Relaxed point defects in Tl2Sn2S5 (C2/c)

Each is one defect in a periodic cell, named by the atoms that it adds and removes. Nearby atoms may have rearranged, and its site needn't be the most stable one. Unless it was free, the lattice is the bulk crystal's, which may come from another functional.

S in place of one Tl atom (S31Sn12Tl11, charge +1), loosely relaxed in r2SCAN+rVV10:
54
Lattice="11.1269 0 0.0128 -3.6571 0 10.9601 5.5635 -11.4891 0.0064" pbc="T T T"
S 1.984 -4.107 0.374
S 7.623 -8.059 0.54
S 7.694 -0.469 0.538
Sn 4.255 -4.952 0.625
Sn 9.913 -8.845 0.712
Sn 9.894 -1.443 0.655
S 5.054 -10.309 1.102
S 5.23 -2.674 1.228
S 10.875 -6.554 1.292
Tl 13.454 -8.827 1.945
Tl 7.928 -5.292 2.051
Tl 2.522 -1.155 2.124
S 4.555 -6.249 2.684
S 10.336 -10.165 2.762
S 10.46 -2.562 2.762
S 5.59 -9.54 2.99
Tl 1.358 -5.059 3.431
Tl 6.824 -1.365 3.532
S 4.228 -10.575 4.089
S 4.037 -2.762 4.221
S 9.685 -6.561 4.251
Sn 5.006 -5.067 4.806
Sn 10.515 -8.867 4.855
Sn -0.348 -1.288 4.864
S 7.281 -4.216 5.016
S 12.881 -8.119 5.053
S 1.854 -0.347 5.153
S 5.803 -7.354 5.748
S 11.25 -11.134 6.002
S 0.27 -3.438 6.005
Sn 8.04 -6.486 6.071
Sn 2.581 -2.611 6.192
Sn 13.46 -10.213 6.261
S 9.049 -0.896 6.628
S 9.08 -8.67 6.83
S 3.53 -4.905 6.77
Tl 6.269 -10.081 7.438
Tl 0.609 -6.331 7.501
Tl 6.259 -2.583 7.498
S 8.282 -5.158 8.174
S 2.757 -8.917 8.287
S 2.906 -1.339 8.288
Tl 5.067 -6.468 8.86
Tl -0.517 -2.386 9.027
Tl 10.557 -10.206 9.064
S 2.209 -4.908 9.728
S 7.716 -0.918 9.731
S 7.789 -8.733 9.764
Sn 3.279 -10.187 10.337
Sn 8.69 -6.378 10.287
Sn 3.191 -2.661 10.349
S 5.488 -11.101 10.53
S 10.957 -7.2 10.5
S 5.462 -3.576 10.551

S in place of one Tl atom (S31Sn12Tl11, charge +2, atomic moments summing to 0.7 μB), loosely relaxed in r2SCAN+rVV10:
54
Lattice="11.1269 0 0.0128 -3.6571 0 10.9601 5.5635 -11.4891 0.0064" pbc="T T T"
S 2.003 -4.125 0.423
S 7.647 -8.062 0.525
S 7.681 -0.46 0.54
Sn 9.846 -1.482 0.611
Sn 9.929 -8.849 0.714
Sn 4.265 -4.999 0.654
S 5.103 -10.228 1.09
S 10.891 -6.572 1.323
S 5.285 -2.742 1.296
Tl 13.397 -8.9 1.934
Tl 7.918 -5.306 2.067
Tl 2.565 -1.218 2.065
S 4.571 -6.313 2.713
S 10.425 -2.51 2.75
S 10.295 -10.204 2.757
S 5.866 -9.572 2.869
Tl 1.376 -5.092 3.476
Tl 6.865 -1.339 3.571
S 4.471 -10.318 4.085
S 4.053 -2.759 4.235
S 9.695 -6.564 4.268
Sn 10.449 -8.899 4.84
Sn 5.01 -5.071 4.808
Sn -0.3 -1.205 4.79
S 12.872 -8.267 5.035
S 7.287 -4.193 5.018
S 1.9 -0.31 5.154
S 5.824 -7.33 5.766
S 0.243 -3.355 5.971
S 11.117 -11.202 6.053
Sn 8.052 -6.454 6.096
Sn 2.583 -2.603 6.199
Sn 13.279 -10.252 6.404
S 9.065 -0.8 6.512
S 9.06 -8.663 6.837
S 3.497 -4.912 6.756
Tl 6.233 -10.062 7.411
Tl 0.57 -6.311 7.479
Tl 6.248 -2.61 7.516
S 8.317 -5.133 8.201
S 2.683 -8.878 8.321
S 2.868 -1.333 8.303
Tl 5.063 -6.448 8.851
Tl -0.561 -2.447 9.004
Tl 10.482 -10.199 9.064
S 7.771 -8.714 9.742
S 2.168 -4.916 9.71
S 7.739 -0.925 9.764
Sn 3.322 -10.173 10.294
Sn 8.692 -6.383 10.309
Sn 3.148 -2.681 10.34
S 5.512 -11.113 10.508
S 10.953 -7.224 10.513
S 5.429 -3.596 10.542

S in place of one Sn atom (S31Sn11Tl12, charge +1, atomic moments summing to 0.7 μB), loosely relaxed in r2SCAN+rVV10:
54
Lattice="11.1269 0 0.0128 -3.6571 0 10.9601 5.5635 -11.4891 0.0064" pbc="T T T"
S 2.01 -4.209 0.412
S 7.462 -8.091 0.515
S 7.714 -0.334 0.451
Sn 9.765 -8.754 0.74
Sn 4.293 -4.992 0.654
Sn 9.885 -1.329 0.718
S 10.749 -6.488 1.234
S 5.221 -2.642 1.176
S 5.556 -10.558 1.41
Tl 13.504 -9.006 1.899
Tl 7.929 -5.159 1.972
Tl 2.383 -1.42 2.101
S 10.193 -10.147 2.732
S 4.656 -6.278 2.743
S 10.241 -2.615 2.786
Tl 12.41 -5.126 3.459
Tl 6.84 -1.327 3.466
Tl 6.919 -8.936 3.591
S 4.019 -10.534 3.985
S 9.533 -6.587 4.204
S 4.027 -2.747 4.239
Sn 10.545 -8.836 4.821
S 12.85 -7.981 4.783
Sn 5.018 -5.01 4.848
Sn -0.561 -1.276 4.837
S 7.29 -4.176 5.06
S 1.682 -0.379 5.07
S 11.393 -11.038 5.882
S 5.771 -7.281 5.928
Sn 13.68 -10.172 5.966
S 0.232 -3.511 5.952
Sn 8.051 -6.45 6.16
Sn 2.486 -2.61 6.162
S 9.054 -0.978 6.728
S 9.079 -8.69 6.814
S 3.566 -4.819 6.833
Tl 6.215 -2.465 7.442
Tl 6.11 -10.155 7.542
Tl 0.827 -6.485 7.476
S 2.865 -8.874 7.95
S 2.794 -1.279 8.24
S 8.309 -5.171 8.257
Tl 10.899 -10.134 8.936
Tl 4.966 -6.518 8.927
Tl -0.525 -2.568 8.914
S 2.21 -4.913 9.731
S 7.72 -8.866 9.857
S 7.822 -0.979 9.85
Sn 8.677 -6.488 10.312
Sn 3.171 -2.598 10.285
S 10.966 -7.292 10.548
S 5.45 -3.452 10.483
S 3.083 -10.41 10.598
S 5.025 -11.07 10.651

Tl in place of one S atom (S29Sn12Tl13, charge +1), relaxed in r2SCAN+rVV10:
54
Lattice="11.1269 0 0.0128 -3.6571 0 10.9601 5.5635 -11.4891 0.0064" pbc="T T T"
Tl 6.431 -7.538 0.35
S 1.975 -4.101 0.429
S 7.682 -0.348 0.447
Sn 9.578 -8.734 0.74
Sn 4.22 -4.879 0.675
Sn 9.89 -1.278 0.661
S 5.523 -10.419 1.002
S 10.771 -6.398 1.317
S 5.29 -2.668 1.28
Tl 13.317 -8.974 1.948
Tl 2.523 -1.262 2.032
Tl 8.132 -4.986 2.162
S 4.617 -6.26 2.717
S 10.363 -10.159 2.777
S 10.288 -2.495 2.76
Tl 12.478 -5.173 3.43
Tl 6.825 -1.206 3.51
Tl 6.871 -9.17 3.672
S 4.037 -10.447 4.104
S 9.615 -6.619 4.262
S 4.054 -2.752 4.27
Sn 5.012 -5.043 4.843
Sn -0.536 -1.181 4.847
Sn 10.591 -8.912 4.88
S 12.867 -8.015 5.133
S 7.291 -4.221 5.088
S 1.733 -0.365 5.082
S 5.767 -7.32 5.902
S 0.213 -3.467 5.864
S 11.417 -11.096 6.035
Sn 13.688 -10.236 6.101
Sn 8.058 -6.498 6.144
Sn 2.486 -2.668 6.146
S 9.041 -8.753 6.791
S 3.482 -4.944 6.779
S 9.083 -1.004 6.784
Tl 6.034 -2.487 7.368
Tl 11.658 -6.279 7.476
Tl 6.323 -10.156 7.642
S 2.809 -1.345 8.223
S 2.938 -9.093 8.326
S 8.191 -5.204 8.261
Tl 5.186 -6.343 8.874
Tl -0.434 -2.578 8.912
Tl 10.639 -10.039 9.068
S 7.695 -1.459 9.647
S 2.136 -4.866 9.725
Sn 3.248 -10.858 9.993
S 7.797 -8.794 9.976
Sn 3.159 -2.598 10.326
S 5.523 -11.3 10.42
Sn 8.622 -6.433 10.38
S 10.945 -7.174 10.562
S 5.38 -3.51 10.561

Tl in place of one S atom (S29Sn12Tl13, charge +3), relaxed in r2SCAN+rVV10:
54
Lattice="11.1269 0 0.0128 -3.6571 0 10.9601 5.5635 -11.4891 0.0064" pbc="T T T"
S 12.956 -4.236 0.477
S 7.633 -0.349 0.457
Tl 6.673 -7.302 0.591
Sn 10.306 -9.071 0.699
Sn 4.155 -4.865 0.687
Sn 9.844 -1.265 0.684
S 10.428 -6.654 0.973
S 5.336 -10.306 1.1
S 5.13 -2.588 1.185
Tl 13.707 -8.917 2.039
Tl 2.363 -1.301 2.033
Tl 8.081 -4.727 2.29
S 4.645 -6.246 2.703
S 10.352 -10.241 2.81
S 10.267 -2.495 2.781
Tl 12.258 -5.234 3.47
Tl 6.799 -1.303 3.492
Tl 6.89 -9.189 3.688
S 4.061 -10.472 4.145
S 9.512 -6.677 4.123
S 3.971 -2.809 4.212
Sn 10.637 -8.854 4.876
Sn 4.993 -5.039 4.863
Sn -0.551 -1.224 4.897
S 12.903 -7.993 5.083
S 1.724 -0.405 5.078
S 7.268 -4.193 5.153
S 11.401 -11.104 5.926
S 5.773 -7.328 5.878
S 0.199 -3.507 5.899
Sn 13.668 -10.249 6.086
Sn 8.062 -6.501 6.1
Sn 2.489 -2.69 6.155
S 9.082 -8.73 6.764
S 3.495 -4.938 6.814
S 9.088 -0.982 6.843
Tl 6.285 -10.173 7.526
Tl 0.647 -6.349 7.532
Tl 6.093 -2.465 7.476
S 8.245 -5.226 8.226
S 2.741 -1.353 8.232
S 2.827 -8.98 8.252
Tl 5.166 -6.377 8.821
Tl -0.49 -2.648 8.862
Tl 10.696 -10.203 8.958
S 8.105 -8.918 9.762
S 2.188 -4.922 9.827
S 7.822 -1.347 9.786
Sn 3.005 -10.576 10.063
Sn 8.702 -6.469 10.297
Sn 3.141 -2.588 10.334
S 5.341 -10.865 10.569
S 11.014 -7.194 10.576
S 5.397 -3.467 10.551

Tl in place of one S atom (S29Sn12Tl13, charge -1), relaxed in r2SCAN+rVV10:
54
Lattice="11.1269 0 0.0128 -3.6571 0 10.9601 5.5635 -11.4891 0.0064" pbc="T T T"
S 7.483 -7.966 0.447
S 2.16 -4.264 0.434
S 7.694 -0.342 0.403
Sn 9.776 -8.749 0.647
Sn 9.914 -1.253 0.652
Sn 4.565 -5.019 0.858
S 5.172 -2.449 1.094
S 10.783 -6.474 1.207
S 5.326 -10.479 1.336
Tl 13.192 -9.229 1.742
Tl 7.966 -5.098 2.035
Tl 2.377 -1.401 2.011
S 10.207 -10.029 2.753
Tl 4.627 -7.593 2.777
S 10.228 -2.556 2.761
Tl 12.376 -5.062 3.434
Tl 6.829 -1.444 3.45
Tl 7.213 -9.235 3.704
S 3.907 -10.525 4.105
S 9.591 -6.513 4.246
S 4.025 -2.537 4.289
Sn 4.698 -5.07 4.678
Sn -0.616 -1.245 4.845
Sn 10.65 -8.752 4.859
S 12.946 -7.97 5.03
S 7.109 -4.295 5.037
S 1.605 -0.322 5.07
S 11.365 -11.062 5.834
S 5.791 -7.487 5.987
S 0.264 -3.441 5.95
Sn 13.637 -10.298 6.111
Sn 7.962 -6.447 6.124
Sn 2.517 -2.552 6.184
S 9.073 -8.708 6.732
S 9.014 -1.077 6.776
S 3.573 -4.721 6.891
Tl 6.172 -2.556 7.387
Tl 0.664 -6.284 7.53
Tl 6.158 -10.175 7.589
S 2.814 -9.008 8.212
S 8.366 -5.172 8.223
S 2.846 -1.194 8.215
Tl 10.666 -10.145 8.907
Tl 5.017 -6.315 8.933
Tl -0.446 -2.525 9.121
S 2.119 -4.76 9.631
S 7.804 -1.107 9.725
S 7.753 -8.736 9.774
Sn 3.122 -10.284 10.333
Sn 8.804 -6.424 10.33
Sn 3.142 -2.557 10.253
S 10.988 -7.432 10.501
S 5.393 -3.452 10.54
S 5.388 -11.044 10.642

Tl in place of one S atom (S29Sn12Tl13, charge -3), relaxed in r2SCAN+rVV10:
54
Lattice="11.1269 0 0.0128 -3.6571 0 10.9601 5.5635 -11.4891 0.0064" pbc="T T T"
S 2.185 -4.308 0.417
S 7.856 -0.384 0.375
Sn 9.608 -8.706 0.609
S 7.386 -7.716 0.672
Sn 4.6 -4.963 0.841
Sn 10.025 -1.381 0.776
S 5.176 -2.371 1.013
S 10.788 -6.497 1.203
Tl 13.013 -9.283 1.73
S 5.584 -10.864 1.787
Tl 2.403 -1.273 1.839
Tl 7.853 -5.04 2.116
Tl 4.692 -7.8 2.452
S 10.084 -10.025 2.712
S 10.12 -2.69 2.895
Tl 12.324 -4.998 3.409
Tl 6.779 -1.469 3.52
Tl 7.199 -9.215 3.825
S 3.861 -10.564 4.047
S 9.531 -6.49 4.197
S 4.009 -2.621 4.222
Sn 4.783 -5.167 4.65
S 12.87 -7.921 4.686
Sn 10.607 -8.732 4.786
Sn -0.634 -1.261 4.886
S 1.604 -0.376 5.063
S 7.112 -4.223 5.174
S 11.398 -10.986 5.835
Sn 13.679 -10.177 6.036
S 5.849 -7.45 6.047
S 0.259 -3.45 6.032
Sn 2.542 -2.591 6.145
Sn 8.007 -6.408 6.15
S 9.138 -8.66 6.739
S 3.56 -4.791 6.827
S 9.007 -0.993 6.82
Tl 0.987 -6.481 7.407
Tl 6.268 -2.476 7.603
Tl 6.045 -10.162 7.665
S 3.155 -8.732 7.809
S 2.942 -1.222 8.17
S 8.391 -5.188 8.273
Tl 10.743 -10.154 8.917
Tl 4.976 -6.322 8.929
Tl -0.43 -2.505 9.12
S 2.068 -4.709 9.567
S 7.751 -8.79 9.825
S 7.925 -1.322 9.915
Sn 3.195 -2.557 10.228
Sn 8.828 -6.484 10.345
Sn 2.617 -10.012 10.352
S 5.067 -10.794 10.547
S 11.022 -7.513 10.524
S 5.366 -3.57 10.609

Tl in place of one S atom (S29Sn12Tl13, charge +2, atomic moments summing to 0.6 μB), relaxed in r2SCAN+rVV10:
54
Lattice="11.1269 0 0.0128 -3.6571 0 10.9601 5.5635 -11.4891 0.0064" pbc="T T T"
Tl 6.486 -7.516 0.39
S 1.941 -4.157 0.424
S 7.668 -0.351 0.452
Sn 9.822 -8.834 0.707
Sn 4.213 -4.878 0.687
Sn 9.868 -1.294 0.676
S 5.459 -10.395 1.019
S 10.699 -6.45 1.22
S 5.226 -2.633 1.242
Tl 13.477 -8.972 1.982
Tl 2.442 -1.288 2.053
Tl 8.075 -4.934 2.199
S 4.619 -6.265 2.717
S 10.334 -10.167 2.771
S 10.271 -2.507 2.783
Tl 12.377 -5.179 3.471
Tl 6.835 -1.266 3.499
Tl 6.861 -9.161 3.677
S 4.054 -10.45 4.115
S 9.592 -6.612 4.225
S 4.015 -2.773 4.25
Sn 10.602 -8.876 4.868
Sn 4.996 -5.045 4.85
Sn -0.542 -1.193 4.866
S 12.879 -8 5.105
S 7.273 -4.212 5.105
S 1.728 -0.373 5.077
S 5.774 -7.32 5.906
S 0.206 -3.474 5.911
S 11.409 -11.09 5.964
Sn 13.678 -10.231 6.085
Sn 8.065 -6.493 6.136
Sn 2.489 -2.67 6.158
S 9.056 -8.743 6.777
S 3.486 -4.942 6.797
S 9.076 -0.991 6.798
Tl 6.043 -2.467 7.392
Tl 0.569 -6.298 7.485
Tl 6.321 -10.149 7.587
S 2.791 -1.343 8.232
S 2.895 -9.058 8.302
S 8.225 -5.207 8.251
Tl 5.181 -6.337 8.86
Tl -0.436 -2.55 8.907
Tl 10.656 -10.096 9.028
S 7.735 -1.46 9.697
S 2.162 -4.892 9.766
S 7.913 -8.833 9.916
Sn 3.152 -10.791 9.995
Sn 8.681 -6.446 10.344
Sn 3.159 -2.595 10.334
S 5.453 -11.135 10.491
S 11.001 -7.203 10.568
S 5.383 -3.511 10.571

Tl in place of one S atom (S29Sn12Tl13, charge -2, atomic moments summing to 0.7 μB), loosely relaxed in r2SCAN+rVV10:
54
Lattice="11.1269 0 0.0128 -3.6571 0 10.9601 5.5635 -11.4891 0.0064" pbc="T T T"
S 2.148 -4.242 0.432
S 7.763 -0.337 0.374
S 7.463 -7.814 0.571
Sn 9.713 -8.723 0.662
Sn 9.959 -1.302 0.675
Sn 4.573 -4.854 0.882
S 5.147 -2.323 1.031
S 10.801 -6.476 1.246
S 5.426 -10.664 1.583
Tl 13.121 -9.251 1.824
Tl 2.351 -1.323 2.003
Tl 7.975 -5.077 2.073
Tl 4.798 -7.679 2.333
S 10.143 -10.021 2.757
S 10.223 -2.621 2.784
Tl 12.382 -5.048 3.44
Tl 6.782 -1.496 3.501
Tl 7.148 -9.207 3.866
S 3.927 -10.54 4.042
S 3.994 -2.658 4.22
S 9.556 -6.498 4.276
Sn 4.694 -5.245 4.675
S 12.897 -7.945 4.844
Sn -0.628 -1.267 4.836
Sn 10.618 -8.744 4.85
S 7.05 -4.322 5.079
S 1.608 -0.369 5.053
S 11.378 -11.039 5.819
Sn 13.668 -10.252 6.034
S 0.257 -3.458 5.987
S 5.79 -7.502 6.1
Sn 2.529 -2.602 6.147
Sn 7.957 -6.441 6.175
S 8.973 -1.087 6.738
S 9.089 -8.706 6.765
S 3.551 -4.777 6.879
Tl 6.175 -2.536 7.431
Tl 0.839 -6.366 7.484
Tl 6.141 -10.214 7.654
S 2.925 -8.94 8.038
S 2.916 -1.2 8.151
S 8.394 -5.173 8.26
Tl 10.773 -10.12 8.905
Tl 4.998 -6.319 8.963
Tl -0.467 -2.48 9.107
S 2.074 -4.69 9.623
S 7.82 -1.162 9.74
S 7.741 -8.727 9.808
Sn 3.162 -2.51 10.227
Sn 2.954 -10.186 10.341
Sn 8.82 -6.436 10.363
S 11.016 -7.449 10.517
S 5.377 -3.481 10.545
S 5.289 -10.94 10.627

Sn in place of one S atom (S29Sn13Tl12, charge -2), relaxed in r2SCAN+rVV10:
54
Lattice="11.1269 0 0.0128 -3.6571 0 10.9601 5.5635 -11.4891 0.0064" pbc="T T T"
S 2.058 -4.196 0.298
S 7.621 -8.025 0.445
S 7.628 -0.338 0.441
Sn 9.892 -8.858 0.658
Sn 4.379 -5.004 0.704
Sn 9.88 -1.207 0.668
S 5.236 -10.377 1.239
S 5.183 -2.563 1.162
S 10.876 -6.564 1.25
Tl 13.419 -8.982 1.954
Tl 2.386 -1.334 2.036
Tl 7.77 -5.274 2.111
Sn 4.592 -6.895 2.728
S 10.192 -10.157 2.766
S 10.233 -2.485 2.761
Tl 1.494 -5.209 3.321
Tl 6.857 -1.384 3.448
Tl 6.879 -8.981 3.518
S 3.975 -10.439 4.187
S 9.512 -6.614 4.221
S 4.044 -2.626 4.242
Sn 4.92 -5.029 4.775
Sn -0.575 -1.199 4.841
Sn 10.517 -8.876 4.866
S 1.68 -0.317 5.048
S 12.788 -8.042 5.057
S 7.243 -4.211 5.143
S 11.341 -11.146 5.899
S 0.246 -3.436 5.913
Sn 13.599 -10.296 6.127
S 5.772 -7.398 6.134
Sn 2.506 -2.56 6.135
Sn 7.986 -6.483 6.155
S 9.057 -8.736 6.817
S 3.58 -4.753 6.84
S 9.02 -1.069 6.765
Tl 6.177 -10.156 7.522
Tl 0.613 -6.27 7.462
Tl 6.163 -2.524 7.496
S 2.807 -9.007 8.218
S 8.374 -5.181 8.22
S 2.83 -1.245 8.221
Tl 10.651 -10.155 8.992
Tl 5.064 -6.277 9.01
Tl -0.437 -2.477 8.99
S 2.129 -4.782 9.633
S 7.767 -8.766 9.706
S 7.808 -1.106 9.756
Sn 3.158 -10.279 10.329
Sn 8.787 -6.467 10.296
Sn 3.151 -2.556 10.304
S 11.009 -7.373 10.353
S 5.416 -11.114 10.586
S 5.392 -3.449 10.588

Sn in place of one S atom (S29Sn13Tl12, charge -1, atomic moments summing to 0.5 μB), relaxed in r2SCAN+rVV10:
54
Lattice="11.1269 0 0.0128 -3.6571 0 10.9601 5.5635 -11.4891 0.0064" pbc="T T T"
S 7.57 -8.004 0.44
S 2.071 -4.217 0.354
S 7.643 -0.347 0.434
Sn 9.841 -8.831 0.657
Sn 4.406 -4.985 0.696
Sn 9.889 -1.22 0.662
S 10.828 -6.539 1.237
S 5.185 -2.553 1.151
S 5.263 -10.41 1.271
Tl 13.41 -9.076 1.912
Tl 2.386 -1.339 2.018
Tl 7.92 -5.172 2.05
Sn 4.627 -6.936 2.735
S 10.204 -10.113 2.757
S 10.236 -2.508 2.76
Tl 12.446 -5.113 3.406
Tl 6.848 -1.397 3.463
Tl 6.947 -9.081 3.568
S 3.972 -10.457 4.167
S 9.549 -6.58 4.23
S 4.03 -2.631 4.251
Sn 4.874 -5.027 4.811
Sn -0.585 -1.21 4.841
Sn 10.572 -8.838 4.859
S 12.848 -8.014 5.048
S 1.662 -0.322 5.05
S 7.209 -4.238 5.106
S 11.355 -11.118 5.878
S 0.26 -3.442 5.911
Sn 13.616 -10.29 6.124
S 5.787 -7.416 6.076
Sn 7.996 -6.475 6.152
Sn 2.512 -2.556 6.151
S 9.074 -8.724 6.786
S 9.021 -1.072 6.764
S 3.555 -4.76 6.868
Tl 6.17 -10.166 7.545
Tl 0.607 -6.299 7.489
Tl 6.182 -2.523 7.471
S 2.807 -9.004 8.218
S 8.367 -5.17 8.224
S 2.832 -1.232 8.217
Tl 10.654 -10.154 8.963
Tl 5.067 -6.312 8.979
Tl -0.461 -2.491 9.016
S 2.139 -4.793 9.632
S 7.747 -8.754 9.735
S 7.801 -1.108 9.745
Sn 3.144 -10.279 10.326
Sn 8.771 -6.457 10.304
Sn 3.146 -2.557 10.285
S 10.986 -7.381 10.402
S 5.402 -11.098 10.598
S 5.389 -3.453 10.574
